Relaxed crystal structures

VCrC (P21212), relaxed in PBEsol:
{"group": "P2_12_12", "cell": {"a": 4.384, "b": 4.888, "c": 5.605}, "sites": [["V", "4c", 0.2324, 0.1764, 0.1394], ["Cr", "4c", 0.247, 0.6731, 0.3694], ["C", "2a", 0, 0, 0.8713], ["C", "2b", 0, 0.5, 0.6175]]}

V3C2 (Immm), relaxed in r2SCAN:
{"group": "Immm", "cell": {"a": 2.911, "b": 4.071, "c": 8.769}, "sites": [["V", "2a", 0, 0, 0], ["V", "4i", 0, 0, 0.3172], ["C", "4j", 0.5, 0, 0.1641]]}
